Relaxed structures from a DFT study of Ir4Si5 (P21/m)

They can include metastable forms and reference structures, such as a clean host or a free molecule. Learned potentials proposed many of the starting structures, and made any amorphous part.

A crystal (Ir4Si5), relaxed in rev-vdW-DF2:
{"group": "P2_1/m", "cell": {"a": 5.922, "b": 3.645, "c": 12.433, "beta": 100.13}, "sites": [["Ir", "2e", 0.1028, 0.25, 0.2732], ["Ir", "2e", 0.217, 0.25, 0.0487], ["Ir", "2e", 0.2944, 0.25, 0.7305], ["Ir", "2e", 0.3, 0.25, 0.5007], ["Si", "2e", 0.0275, 0.25, 0.8585], ["Si", "2e", 0.1102, 0.75, 0.575], ["Si", "2e", 0.3541, 0.75, 0.3638], ["Si", "2e", 0.4681, 0.25, 0.2251], ["Si", "2e", 0.4956, 0.25, 0.922]]}
